Relaxed surfaces of Sb12SiO20 (I23)

Miller indices refer to the conventional cell with roughly a = 10.0 Å. A slab's termination, or an adsorbate's site, needn't be the most stable one. Unless it was free, the lattice is the bulk crystal's, which may come from another functional.

A (110) slab (40 O, 24 Sb and 2 Si atoms), relaxed in r2SCAN with the first 38 atoms held:
66
Lattice="8.6018 0 0 -2.8673 8.1098 0 0 0 28.4282" pbc="T T F"
O 3.98 0.908 9.453
O -0.471 4.055 9.453
Si 2.867 4.055 9.453
O 4.517 4.055 9.453
O 2.317 5.61 9.453
O 6.548 1.676 10.129
Sb -0.091 2.27 10.512
Sb -0.091 5.865 10.469
O 2.317 3.277 10.8
Sb 3.83 7.252 10.837
O -2.054 5.83 11.174
O 2.209 0.143 11.433
Sb 3.83 1.257 11.529
Sb 5.56 4.268 11.854
O 2.209 7.726 11.851
O 7.944 0.241 12.098
O -0.602 3.302 12.109
O 3.98 5.629 12.178
Sb 2.17 4.829 12.913
Sb -1.905 7.711 13.015
O 1.113 1.574 13.75
O 3.314 3.515 13.831
O 6.181 4.588 13.819
O 3.68 0.603 14.078
Sb -0.697 2.61 14.075
Sb 2.776 8.085 14.4
O 2.265 6.185 14.496
O 0.447 4.062 14.754
Sb 2.693 1.973 15.091
O 5.185 7.332 15.129
Sb 5.037 4.725 15.416
Sb -0.174 5.924 15.46
O 5.132 2.677 15.799
Si 0 0 16.476
O 1.65 0 16.476
O 5.264 0 16.476
O -0.55 1.555 16.476
O -1.755 4.963 16.476
Sb 7.586 0.294 6.271
O 4.192 6.22 6.531
O -2.204 7.542 6.851
O 0.904 8.105 6.874
O 6.675 4.473 7.036
Sb 2.21 6.511 7.332
Sb 0.016 3.835 7.376
O -0.586 1.956 7.464
O 6.246 0.039 7.837
Sb 5.704 5.855 7.942
Sb 2.309 0.468 8.053
O 2.167 3.38 8.147
Sb 5.455 1.978 8.495
O -0.539 6.658 8.751
O 0.725 5.764 17.175
Sb 5.778 1.748 17.434
O 5.331 7.225 17.782
Sb 2.538 6.389 17.88
Sb 0.749 3.275 17.983
O 3.687 1.844 18.091
O 4.905 4.146 18.463
Sb 2.531 0.196 18.597
Sb 6.473 5.345 18.553
O -0.877 3.728 18.889
O 2.109 4.492 19.074
O 1.599 7.606 19.057
O 1.599 1.973 19.397
Sb 3.476 3.192 19.657

A (110) slab (40 O, 24 Sb and 2 Si atoms), relaxed in r2SCAN with the first 20 atoms held:
66
Lattice="8.6018 0 0 -2.8673 8.1098 0 0 0 28.4282" pbc="T T F"
Sb 7.586 0.294 6.271
O 4.192 6.22 6.531
O -2.204 7.542 6.851
O 0.904 8.105 6.874
O 6.675 4.473 7.036
Sb 2.21 6.511 7.332
Sb 0.016 3.835 7.376
O -0.586 1.956 7.464
O 6.246 0.039 7.838
Sb 5.704 5.855 7.942
Sb 2.309 0.468 8.053
O 2.167 3.38 8.147
Sb 5.455 1.978 8.495
O -0.539 6.658 8.751
O 3.98 0.908 9.453
O -0.471 4.055 9.453
Si 2.867 4.055 9.453
O 4.517 4.055 9.453
O 2.317 5.61 9.453
O 6.548 1.676 10.129
Sb -0.147 2.307 10.42
Sb -0.237 6.044 10.609
O 2.343 3.433 10.907
Sb 3.964 7.235 10.974
O 6.451 5.771 11.233
O -0.599 8.029 11.3
Sb 3.84 1.074 11.49
O 2.233 7.644 11.834
Sb 5.547 4.18 11.962
O -0.634 3.219 12.131
O 3.936 5.53 12.21
O 7.859 0.121 12.402
Sb 2.133 4.614 12.631
Sb -2.002 7.609 13.38
O 3.237 3.373 13.682
O 1.037 1.49 13.884
O 6.141 4.475 13.927
Sb -0.817 2.486 14.035
O 3.545 0.594 14.198
Sb 2.504 7.972 14.624
O 1.868 6.11 14.705
O 0.362 3.869 14.803
Sb 2.654 2.107 15.128
O 5.606 7.304 15.152
Sb -0.05 5.714 15.434
Sb 5.045 4.637 15.62
O 5.079 2.617 15.91
O 4.989 0.018 16.585
O 7.644 1.212 16.608
O 6.695 4.752 16.727
Si 5.703 7.974 16.663
O 1.557 0.268 16.983
O 0.63 5.52 17.251
Sb 5.72 1.637 17.56
O 5.212 6.889 17.733
Sb 2.362 6.224 18.023
Sb 0.6 3.166 18.231
O 3.55 1.796 18.388
O 4.734 4.126 18.651
Sb 6.363 5.24 18.718
Sb 2.372 0.199 18.91
O -1.021 3.614 19.141
O 1.975 4.446 19.188
O 1.428 7.444 19.165
O 1.442 2.005 19.701
Sb 3.375 3.173 19.87

A (110) slab with H added as an adsorbate (1 H, 40 O, 24 Sb and 2 Si atoms, net moment 1 μB), relaxed in r2SCAN with the first 20 atoms held:
67
Lattice="8.6018 0 0 -2.8673 8.1098 0 0 0 28.4282" pbc="T T F"
Sb 7.586 0.294 6.271
O 4.192 6.22 6.531
O -2.204 7.542 6.851
O 0.904 8.105 6.874
O 6.675 4.473 7.036
Sb 2.21 6.511 7.332
Sb 0.016 3.835 7.376
O -0.586 1.956 7.464
O 6.246 0.039 7.838
Sb 5.704 5.855 7.942
Sb 2.309 0.468 8.053
O 2.167 3.38 8.147
Sb 5.455 1.978 8.495
O -0.539 6.658 8.751
O 3.98 0.908 9.453
O -0.471 4.055 9.453
Si 2.867 4.055 9.453
O 4.517 4.055 9.453
O 2.317 5.61 9.453
O 6.548 1.676 10.129
Sb -0.145 2.304 10.397
Sb -0.241 6.056 10.619
O 2.347 3.412 10.895
Sb 4.001 7.247 11.039
O 6.455 5.78 11.222
O -0.602 8.01 11.367
Sb 3.84 1.072 11.496
Sb 5.569 4.161 11.893
O 2.257 7.678 11.862
O -0.7 3.225 12.088
O 3.954 5.516 12.199
O 7.826 0.08 12.534
Sb 2.129 4.642 12.591
Sb -1.963 7.742 13.492
O 1.102 1.621 13.617
O 3.227 3.458 13.711
O 6.243 4.368 13.864
Sb -0.731 2.568 13.991
O 3.5 0.572 14.327
O 1.926 6.243 14.534
O 0.449 3.993 14.675
Sb 5.365 0.01 14.75
Sb 2.74 2.206 15.185
O 5.764 7.819 15.382
Sb 5.026 4.576 15.454
Sb 0.344 5.705 15.642
O 4.696 2.635 15.708
O 2.137 7.916 16.746
O 6.538 4.479 16.795
O 1.595 4.976 16.978
Si 5.579 7.865 16.985
O 7.532 1.091 17.348
O 4.894 6.534 17.583
O 1.273 0.049 17.746
Sb 5.626 1.221 18.05
Sb 0.299 2.858 18.377
Sb 2.226 6.019 18.513
Sb 6.105 5.062 18.656
O 0.419 6.639 18.845
O 4.421 4.008 18.897
O 7.242 3.413 19.205
O 3.078 1.503 19.255
O 1.716 4.141 19.541
Sb -0.868 7.931 19.567
O 0.46 1.697 20.037
Sb 3.293 3.175 20.258
H -0.395 1.766 20.48

A (110) slab with H added as an adsorbate (1 H, 40 O, 24 Sb and 2 Si atoms, net moment 1 μB), relaxed in r2SCAN with the first 20 atoms held:
67
Lattice="8.6018 0 0 -2.8673 8.1098 0 0 0 28.4282" pbc="T T F"
Sb 7.586 0.294 6.271
O 4.192 6.22 6.531
O -2.204 7.542 6.851
O 0.904 8.105 6.874
O 6.675 4.473 7.036
Sb 2.21 6.511 7.332
Sb 0.016 3.835 7.376
O -0.586 1.956 7.464
O 6.246 0.039 7.838
Sb 5.704 5.855 7.942
Sb 2.309 0.468 8.053
O 2.167 3.38 8.147
Sb 5.455 1.978 8.495
O -0.539 6.658 8.751
O 3.98 0.908 9.453
O -0.471 4.055 9.453
Si 2.867 4.055 9.453
O 4.517 4.055 9.453
O 2.317 5.61 9.453
O 6.548 1.676 10.129
Sb -0.14 2.304 10.411
Sb -0.24 6.032 10.614
O 2.357 3.427 10.904
Sb 3.996 7.252 11.001
O 6.459 5.783 11.241
O -0.605 8.007 11.401
Sb 3.837 1.087 11.504
Sb 5.558 4.165 11.917
O 2.261 7.675 11.861
O -0.677 3.269 12.076
O 3.962 5.553 12.224
O 7.882 0.154 12.42
Sb 2.158 4.643 12.62
Sb -1.95 7.783 13.42
O 1.2 1.662 13.555
O 3.304 3.476 13.72
O 6.274 4.251 13.87
Sb -0.843 2.655 13.993
O 3.56 0.609 14.121
O 1.921 6.128 14.589
Sb 2.508 8.022 14.585
O 0.476 3.9 14.823
Sb 2.634 2.161 15.009
O -2.741 8.065 15.386
O 4.905 2.571 15.85
Sb 0.351 5.658 15.76
Sb 5.397 4.557 15.861
O 2.058 8.024 16.522
Si 8.298 0.264 16.898
O 7.254 1.524 16.943
O 1.455 5.143 17.296
H 3.769 6.943 17.271
Sb 5.368 1.612 17.579
O 4.675 7.063 17.595
O 0.953 0.574 17.896
O 5.55 3.881 17.966
O -0.56 6.393 18.711
Sb 1.387 6.263 18.956
Sb -0.036 3.335 19.314
Sb -1.674 7.752 19.632
Sb 5.286 4.408 19.83
O 3.956 2.961 20.102
O 1.127 4.714 20.132
O 2.911 0.362 20.342
O 6.93 3.519 20.445
O 0.926 2.026 20.473
Sb 2.735 2.06 21.314

A (110) slab with H added as an adsorbate (1 H, 40 O, 24 Sb and 2 Si atoms, net moment 1 μB), relaxed in r2SCAN with the first 20 atoms held:
67
Lattice="8.6018 0 0 -2.8673 8.1098 0 0 0 28.4282" pbc="T T F"
Sb 7.586 0.294 6.271
O 4.192 6.22 6.531
O -2.204 7.542 6.851
O 0.904 8.105 6.874
O 6.675 4.473 7.036
Sb 2.21 6.511 7.332
Sb 0.016 3.835 7.376
O -0.586 1.956 7.464
O 6.246 0.039 7.838
Sb 5.704 5.855 7.942
Sb 2.309 0.468 8.053
O 2.167 3.38 8.147
Sb 5.455 1.978 8.495
O -0.539 6.658 8.751
O 3.98 0.908 9.453
O -0.471 4.055 9.453
Si 2.867 4.055 9.453
O 4.517 4.055 9.453
O 2.317 5.61 9.453
O 6.548 1.676 10.129
Sb -0.146 2.305 10.397
Sb -0.239 6.05 10.611
O 2.337 3.423 10.899
Sb 3.982 7.235 11.027
O 6.452 5.761 11.254
O -0.603 8.026 11.308
Sb 3.841 1.078 11.501
O 2.253 7.677 11.865
Sb 5.543 4.17 11.975
O -0.65 3.225 12.103
O 3.924 5.506 12.217
O 7.863 0.03 12.502
Sb 2.099 4.636 12.608
Sb -1.923 7.586 13.405
O 3.173 3.429 13.74
O 1.015 1.483 13.772
Sb -0.819 2.49 13.979
O 6.16 4.391 13.97
O 3.464 0.644 14.136
O 1.762 6.232 14.5
O 0.415 3.828 14.776
Sb 2.364 8.098 14.768
Sb 2.563 2.143 15.126
O 5.815 7.224 15.243
Sb 4.967 4.578 15.613
Sb 0.33 5.583 15.742
O 4.771 2.521 15.828
O 7.67 1.111 16.497
O 1.677 8.098 16.673
Si 5.638 7.795 16.755
O 1.821 5.038 16.913
H -0.614 1.857 17.027
O 6.346 4.426 17.069
O 1.296 0.13 17.487
O 4.819 6.73 17.624
Sb 5.008 1.666 17.74
O 3.572 3.008 18.177
Sb 2.114 6.13 18.53
O 0.156 6.288 18.529
Sb 0.232 3.357 18.733
Sb 5.84 5.123 18.916
O 3.586 0.764 19.342
Sb -0.96 7.737 19.313
O 1.715 4.434 19.617
O 1.194 1.976 19.844
O -1.312 3.875 19.751
Sb 3.046 2.719 20.072

A (110) slab with H added as an adsorbate (1 H, 40 O, 24 Sb and 2 Si atoms, net moment 1 μB), relaxed in r2SCAN with the first 20 atoms held:
67
Lattice="8.6018 0 0 -2.8673 8.1098 0 0 0 28.4282" pbc="T T F"
Sb 7.586 0.294 6.271
O 4.192 6.22 6.531
O -2.204 7.542 6.851
O 0.904 8.105 6.874
O 6.675 4.473 7.036
Sb 2.21 6.511 7.332
Sb 0.016 3.835 7.376
O -0.586 1.956 7.464
O 6.246 0.039 7.838
Sb 5.704 5.855 7.942
Sb 2.309 0.468 8.053
O 2.167 3.38 8.147
Sb 5.455 1.978 8.495
O -0.539 6.658 8.751
O 3.98 0.908 9.453
O -0.471 4.055 9.453
Si 2.867 4.055 9.453
O 4.517 4.055 9.453
O 2.317 5.61 9.453
O 6.548 1.676 10.129
Sb -0.142 2.307 10.406
Sb -0.239 6.057 10.619
O 2.348 3.409 10.892
Sb 3.994 7.248 11.015
O 6.457 5.782 11.221
O -0.61 8.012 11.369
Sb 3.826 1.084 11.496
Sb 5.567 4.165 11.887
O 2.255 7.685 11.851
O -0.689 3.233 12.1
O 3.957 5.521 12.192
O 7.835 0.089 12.492
Sb 2.127 4.66 12.6
Sb -1.983 7.741 13.482
O 1.093 1.616 13.642
O 3.224 3.468 13.715
O 6.257 4.369 13.861
Sb -0.718 2.625 14.019
O 3.501 0.576 14.23
O 1.992 6.256 14.473
Sb 5.392 0.056 14.624
O 0.503 4.022 14.691
Sb 2.75 2.176 15.161
Sb 5.025 4.548 15.448
O 5.652 7.766 15.36
O 4.718 2.598 15.666
Sb 0.52 5.724 15.719
O 2.136 7.945 16.592
O 6.524 4.423 16.815
O 1.869 4.96 16.944
Si 5.545 7.786 16.967
O 7.541 1.036 17.412
O 4.852 6.477 17.603
O -1.594 8.056 17.664
Sb 5.54 1.128 18.001
Sb 0.145 2.734 18.307
Sb 2.269 5.859 18.63
Sb 6.068 4.975 18.665
O 0.413 6.5 18.69
O 4.359 3.954 18.896
O 3.074 1.401 19.145
O 7.139 3.281 19.225
Sb -0.84 7.808 19.464
O 1.691 4.043 19.567
O 0.445 1.568 19.931
Sb 3.254 3.033 20.228
H -0.383 1.607 20.427

A (110) slab (40 O, 24 Sb and 2 Si atoms), relaxed in r2SCAN with the first 20 atoms held:
66
Lattice="8.6018 0 0 -2.8673 8.1098 0 0 0 28.4282" pbc="T T F"
Sb 7.586 0.294 6.271
O 4.192 6.22 6.531
O -2.204 7.542 6.851
O 0.904 8.105 6.874
O 6.675 4.473 7.036
Sb 2.21 6.511 7.332
Sb 0.016 3.835 7.376
O -0.586 1.956 7.464
O 6.246 0.039 7.838
Sb 5.704 5.855 7.942
Sb 2.309 0.468 8.053
O 2.167 3.38 8.147
Sb 5.455 1.978 8.495
O -0.539 6.658 8.751
O 3.98 0.908 9.453
O -0.471 4.055 9.453
Si 2.867 4.055 9.453
O 4.517 4.055 9.453
O 2.317 5.61 9.453
O 6.548 1.676 10.129
Sb -0.15 2.317 10.429
Sb -0.244 6.063 10.618
O 2.356 3.413 10.896
Sb 3.964 7.252 10.982
O 6.443 5.785 11.23
O -0.615 8.032 11.317
Sb 3.81 1.105 11.488
Sb 5.538 4.186 11.919
O 2.241 7.693 11.851
O -0.703 3.257 12.118
O 3.937 5.542 12.221
O 7.855 0.121 12.41
Sb 2.116 4.653 12.631
Sb -2.017 7.675 13.43
O 1.047 1.569 13.759
O 3.218 3.442 13.751
O 6.2 4.391 13.931
Sb -0.828 2.652 14.041
O 3.503 0.638 14.122
O 1.898 6.219 14.417
Sb 2.485 8.093 14.528
O 0.462 3.959 14.747
Sb 2.587 2.124 15.092
O 5.54 7.495 15.185
Sb 4.997 4.635 15.577
Sb 0.431 5.718 15.745
O 4.898 2.587 15.901
O 1.982 8.035 16.494
O 7.381 1.157 16.844
Si 5.412 7.873 16.776
O 6.512 4.618 16.863
O 1.89 5.054 16.882
O 1.152 0.119 17.394
Sb 5.498 1.502 17.502
O 4.739 6.634 17.546
Sb 0.16 2.971 18.412
O 0.186 6.506 18.432
Sb 2.046 6.038 18.575
Sb 6.051 5.185 18.741
O 4.374 4.059 18.759
O 3.121 1.549 18.909
Sb 1.79 0.051 19.285
O 7.154 3.572 19.308
O 1.664 4.156 19.495
O 0.473 1.571 19.696
Sb 3.287 3.119 20.08
